Relaxed crystal structures

CsNiAs (P4/nmm), relaxed in r2SCAN+rVV10:
{"group": "P4/nmm", "origin": 2, "cell": {"a": 4.08, "c": 11.623}, "sites": [["Cs", "2c", 0.25, 0.25, 0.2751], ["Ni", "2a", 0.75, 0.25, 0], ["As", "2c", 0.25, 0.25, 0.9041]]}

UAs2 (P4/nmm), relaxed in r2SCAN+rVV10:
{"group": "P4/nmm", "origin": 2, "cell": {"a": 3.972, "c": 8.202}, "sites": [["U", "2c", 0.25, 0.25, 0.282], ["As", "2a", 0.75, 0.25, 0], ["As", "2c", 0.25, 0.25, 0.639]]}

ZrMnAs (Pnma), relaxed in r2SCAN+rVV10:
{"group": "Pnma", "cell": {"a": 6.646, "b": 3.76, "c": 7.856}, "sites": [["Zr", "4c", 0.0359, 0.25, 0.1714], ["Mn", "4c", 0.1369, 0.25, 0.5597], ["As", "4c", 0.2624, 0.25, 0.8677]]}

HfMnAs (Pnma), relaxed in r2SCAN+rVV10:
{"group": "Pnma", "cell": {"a": 6.56, "b": 3.688, "c": 7.811}, "sites": [["Hf", "4c", 0.0389, 0.25, 0.17], ["Mn", "4c", 0.1366, 0.25, 0.5603], ["As", "4c", 0.2614, 0.25, 0.867]]}

TiMnAs (P-62m), relaxed in r2SCAN+rVV10:
{"group": "P-62m", "cell": {"a": 6.536, "c": 3.53}, "sites": [["Ti", "3f", 0.4105, 0, 0], ["Mn", "3g", 0.7454, 0, 0.5], ["As", "1a", 0, 0, 0], ["As", "2d", "1/3", "2/3", 0.5]]}

NpAsTe (P21/m), relaxed in r2SCAN+rVV10:
{"group": "P2_1/m", "cell": {"a": 4.162, "b": 4.133, "c": 9.083, "beta": 91.32}, "sites": [["Np", "2e", 0.2391, 0.25, 0.2531], ["As", "2e", 0.7149, 0.25, 0.9994], ["Te", "2e", 0.2536, 0.25, 0.626]]}

NpAs2 (P4/nmm), relaxed in r2SCAN+rVV10:
{"group": "P4/nmm", "origin": 2, "cell": {"a": 3.981, "c": 8.203}, "sites": [["Np", "2c", 0.25, 0.25, 0.2847], ["As", "2a", 0.75, 0.25, 0], ["As", "2c", 0.25, 0.25, 0.6401]]}
